Relaxed surfaces of YRh (Pm-3m)

Miller indices refer to the conventional cell with roughly a = 3.4 Å. A slab's termination, or an adsorbate's site, needn't be the most stable one. Unless it was free, the lattice is the bulk crystal's, which may come from another functional.

A (110) slab (3 Rh and 3 Y atoms), relaxed in RPBE:
6
Lattice="3.464 0 0 0 4.8988 0 0 0 20.1988" pbc="T T F"
Y 0 2.449 7.617
Rh 1.732 0 7.82
Y 0 0 10.099
Rh 1.732 2.449 10.099
Rh 1.732 0 12.378
Y 0 2.449 12.582

A (110) slab with N added as an adsorbate (1 N, 6 Rh and 6 Y atoms), relaxed in RPBE with the first 8 atoms held:
13
Lattice="3.464 4.8988 0 -3.464 4.8988 0 0 0 20.1988" pbc="T T F"
Y 0 2.449 6.367
Y 0 7.348 6.367
Rh -1.732 4.899 6.57
Rh 1.732 4.899 6.57
Y 0 0 8.849
Rh -1.732 2.449 8.849
Rh 1.732 2.449 8.849
Y 0 4.899 8.849
Rh -1.403 4.899 11.284
Rh 1.403 4.899 11.284
N 0 0 11.365
Y 0 2.276 11.374
Y 0 7.522 11.374

A (110) slab (6 Rh and 6 Y atoms), relaxed in RPBE with the first 8 atoms held:
12
Lattice="3.464 4.8988 0 -3.464 4.8988 0 0 0 20.1988" pbc="T T F"
Y 0 2.449 6.367
Y 0 7.348 6.367
Rh -1.732 4.899 6.57
Rh 1.732 4.899 6.57
Y 0 0 8.849
Rh -1.732 2.449 8.849
Rh 1.732 2.449 8.849
Y 0 4.899 8.849
Rh -1.728 4.899 11.129
Rh 1.728 4.899 11.129
Y 0 2.448 11.338
Y 0 7.349 11.338
